Relaxed crystal structures

CsCu2Se3 (Cmcm), relaxed in r2SCAN+rVV10:
{"group": "Cmcm", "cell": {"a": 7.291, "b": 15.345, "c": 5.568}, "sites": [["Cs", "4c", 0, 0.2234, 0.25], ["Cu", "8e", 0.3189, 0, 0], ["Se", "4c", 0, 0.6007, 0.25], ["Se", "8g", 0.1647, 0.8977, 0.25]]}

Cu2AlSe3 (Cc), relaxed in r2SCAN+rVV10:
{"group": "Cc", "cell": {"a": 6.788, "b": 11.722, "c": 6.713, "beta": 109.7}, "sites": [["Cu", "4a", 0, 0.0829, 0], ["Cu", "4a", 0.0122, 0.2498, 0.5025], ["Al", "4a", 0.0158, 0.4144, 0.0107], ["Se", "4a", 0.3807, 0.0831, 0.1277], ["Se", "4a", 0.3835, 0.2517, 0.628], ["Se", "4a", 0.3878, 0.4154, 0.1271]]}

LiCu2PSe4 (I-42m), relaxed in r2SCAN+rVV10:
{"group": "I-42m", "cell": {"a": 5.71, "c": 10.257}, "sites": [["Li", "2a", 0, 0, 0], ["Cu", "4d", 0, 0.5, 0.25], ["P", "2b", 0, 0, 0.5], ["Se", "8i", 0.2265, 0.2265, 0.3726]]}

LiCu2PSe4 (Pmn21), relaxed in r2SCAN+rVV10:
{"group": "Pmn2_1", "cell": {"a": 7.962, "b": 6.593, "c": 6.378}, "sites": [["Li", "2a", 0, 0.1496, 0], ["Cu", "4b", 0.2454, 0.3197, 0.4849], ["P", "2a", 0, 0.8203, 0.4927], ["Se", "2a", 0, 0.1443, 0.601], ["Se", "2a", 0, 0.7955, 0.1402], ["Se", "4b", 0.23, 0.6619, 0.6136]]}

Cu2AlSe3 (Imm2), relaxed in r2SCAN+rVV10:
{"group": "Imm2", "cell": {"a": 11.721, "b": 3.835, "c": 5.592}, "sites": [["Al", "2a", 0, 0, 0], ["Cu", "4c", 0.3313, 0, 0.0157], ["Se", "2b", 0, 0.5, 0.2639], ["Se", "4c", 0.3312, 0.5, 0.2626]]}

CsCu2Se3 (C2/m), relaxed in r2SCAN+rVV10:
{"group": "C2/m", "cell": {"a": 8.209, "b": 11.891, "c": 6.723, "beta": 96.46}, "sites": [["Cs", "4i", 0.2448, 0, 0.4181], ["Cu", "8j", 0.1823, 0.1929, 0.8503], ["Se", "4i", 0.1237, 0, 0.9209], ["Se", "8j", 0.0382, 0.3186, 0.1856]]}

CoPSe (Pbca), relaxed in PBEsol:
{"group": "Pbca", "cell": {"a": 5.521, "b": 5.596, "c": 11.062}, "sites": [["Co", "8c", 0.0126, 0.1799, 0.121], ["P", "8c", 0.1301, 0.6784, 0.5641], ["Se", "8c", 0.1193, 0.0687, 0.3224]]}
